Relaxed crystal structures

Sc2Hf5O13 (P1), relaxed in r2SCAN:
{"group": "P1", "cell": {"a": 6.252, "b": 6.184, "c": 6.151, "alpha": 99.64, "beta": 100.59, "gamma": 100}, "sites": [["Hf", "1a", 0.015, 0.015, 0.015], ["Hf", "1a", 0.7101, 0.8603, 0.3886], ["Sc", "1a", 0.3881, 0.7148, 0.8516], ["Sc", "1a", 0.8632, 0.3961, 0.7139], ["Hf", "1a", 0.3295, 0.1502, 0.5634], ["Hf", "1a", 0.5641, 0.3211, 0.1273], ["Hf", "1a", 0.1345, 0.5722, 0.3052], ["O", "1a", 0.259, 0.2617, 0.2506], ["O", "1a", 0.4304, 0.6079, 0.1612], ["O", "1a", 0.1612, 0.4309, 0.5992], ["O", "1a", 0.6067, 0.1683, 0.4173], ["O", "1a", 0.5595, 0.4217, 0.8014], ["O", "1a", 0.8056, 0.5638, 0.4182], ["O", "1a", 0.4261, 0.8134, 0.5489], ["O", "1a", 0.8957, 0.0551, 0.698], ["O", "1a", 0.6959, 0.9108, 0.0601], ["O", "1a", 0.0653, 0.6928, 0.9364], ["O", "1a", 0.0596, 0.9065, 0.3459], ["O", "1a", 0.3272, 0.0647, 0.8863], ["O", "1a", 0.891, 0.3304, 0.069]]}

ScW2O6 (P42/mnm), relaxed in r2SCAN:
{"group": "P4_2/mnm", "cell": {"a": 4.834, "c": 8.708}, "sites": [["Sc", "2a", 0, 0, 0], ["W", "4e", 0, 0, 0.3474], ["O", "4f", 0.2884, 0.2884, 0], ["O", "8j", 0.2854, 0.2854, 0.3212]]}

CeScPaO6 (Imm2), no spin, relaxed in r2SCAN:
{"group": "Imm2", "cell": {"a": 3.782, "b": 5.28, "c": 11.179}, "sites": [["Sc", "2a", 0, 0, 0], ["Pa", "2a", 0, 0, 0.3349], ["Ce", "2a", 0, 0, 0.661], ["O", "4d", 0, 0.2415, 0.1646], ["O", "4d", 0, 0.2548, 0.4946], ["O", "4d", 0, 0.2535, 0.8356]]}
